Relaxed structures from a DFT study of IrF4 adsorbed on Al/Ir-terminated IrAl(110)

They can include metastable forms and reference structures, such as a clean host or a free molecule. Learned potentials proposed many of the starting structures, and made any amorphous part.

A slab (Al32F4Ir33), relaxed in rev-vdW-DF2 with the first 32 atoms held:
69
Lattice="10.4141 0 0 -3.4714 9.8185 0 0 0 22.5" pbc="T T F"
Ir 0.868 1.227 6
Al 3.471 1.227 6
Ir 6.075 1.227 6
Al 8.678 1.227 6
Al 0 3.682 6
Ir 2.603 3.682 6
Al 5.207 3.682 6
Ir 7.81 3.682 6
Ir -0.868 6.136 6
Al 1.736 6.136 6
Ir 4.339 6.136 6
Al 6.943 6.136 6
Al -1.736 8.591 6
Ir 0.868 8.591 6
Al 3.471 8.591 6
Ir 6.075 8.591 6
Al 0 0 8.126
Ir 2.603 0 8.126
Al 5.207 0 8.126
Ir 7.81 0 8.126
Ir -0.868 2.455 8.126
Al 1.736 2.455 8.126
Ir 4.339 2.455 8.126
Al 6.943 2.455 8.126
Al -1.736 4.909 8.126
Ir 0.868 4.909 8.126
Al 3.471 4.909 8.126
Ir 6.075 4.909 8.126
Ir -2.603 7.364 8.126
Al 0 7.364 8.126
Ir 2.603 7.364 8.126
Al 5.207 7.364 8.126
Ir 0.855 1.237 10.204
Al 3.458 1.208 10.248
Ir 6.075 1.213 10.201
Al 5.18 3.644 10.239
Ir 2.59 3.678 10.201
Ir 7.786 3.699 10.175
Ir -0.854 6.141 10.201
Ir 4.363 6.12 10.175
Al 6.969 6.175 10.239
Al -1.722 8.611 10.248
Ir 0.881 8.582 10.204
Ir 6.074 8.605 10.201
Al 8.659 1.248 10.282
Al -0.026 3.694 10.282
Al 1.761 6.125 10.281
Al 3.491 8.571 10.281
Ir 4.308 2.411 12.222
Ir 6.075 4.91 12.16
Ir -2.573 7.408 12.222
Ir 2.603 0 12.274
Ir 7.81 0 12.293
Ir 9.478 2.503 12.28
Ir 0.868 4.91 12.293
Ir 2.671 7.316 12.28
Al -0.008 0.035 12.492
Al 1.7 2.45 12.492
Al 0.035 7.368 12.492
Al 1.743 9.784 12.492
Al 6.917 2.442 12.84
Al -1.732 4.939 12.84
Al 3.467 4.881 12.84
Al 5.232 7.378 12.84
F 6.572 2.91 14.62
F 4.023 4.713 14.621
F 8.127 5.109 14.621
F 5.577 6.912 14.621
Ir 6.075 4.911 14.666

A slab (Al32F4Ir33), relaxed in rev-vdW-DF2 with the first 32 atoms held:
69
Lattice="10.4141 0 0 -3.4714 9.8185 0 0 0 22.5" pbc="T T F"
Ir 0.868 1.227 6
Al 3.471 1.227 6
Ir 6.075 1.227 6
Al 8.678 1.227 6
Al 0 3.682 6
Ir 2.603 3.682 6
Al 5.207 3.682 6
Ir 7.81 3.682 6
Ir -0.868 6.136 6
Al 1.736 6.136 6
Ir 4.339 6.136 6
Al 6.943 6.136 6
Al -1.736 8.591 6
Ir 0.868 8.591 6
Al 3.471 8.591 6
Ir 6.075 8.591 6
Al 0 0 8.126
Ir 2.603 0 8.126
Al 5.207 0 8.126
Ir 7.81 0 8.126
Ir -0.868 2.455 8.126
Al 1.736 2.455 8.126
Ir 4.339 2.455 8.126
Al 6.943 2.455 8.126
Al -1.736 4.909 8.126
Ir 0.868 4.909 8.126
Al 3.471 4.909 8.126
Ir 6.075 4.909 8.126
Ir -2.603 7.364 8.126
Al 0 7.364 8.126
Ir 2.603 7.364 8.126
Al 5.207 7.364 8.126
Ir 0.867 1.226 10.201
Ir 6.076 1.224 10.219
Al -0.006 3.677 10.248
Ir 2.592 3.677 10.19
Al 5.214 3.698 10.229
Ir 7.813 3.678 10.202
Ir -0.876 6.129 10.194
Ir 4.328 6.136 10.175
Ir 0.88 8.589 10.199
Al 3.491 8.607 10.212
Ir 6.079 8.6 10.204
Al 3.471 1.215 10.286
Al 8.679 1.227 10.306
Al 1.706 6.129 10.277
Al 6.934 6.154 10.309
Al -1.727 8.571 10.252
Ir 4.358 2.535 12.236
Ir 2.714 7.407 12.195
Ir -0.835 2.484 12.282
Ir 0.829 4.886 12.261
Ir 6.058 4.884 12.269
Ir -2.545 7.394 12.309
Ir -0.885 9.731 12.256
Ir 4.318 9.697 12.289
Al 10.371 0 12.521
Al 1.771 2.412 12.484
Al 6.993 2.429 12.485
Al 8.663 4.948 12.518
Al 3.443 4.957 12.46
Al 5.111 0.132 12.667
Al 5.32 7.27 12.927
Al 0.169 7.35 12.962
F 5.11 0.224 14.532
F 4.611 7.227 14.632
F 1.027 7.527 14.588
Ir 2.995 8.554 14.585
F 4.403 9.691 15.202
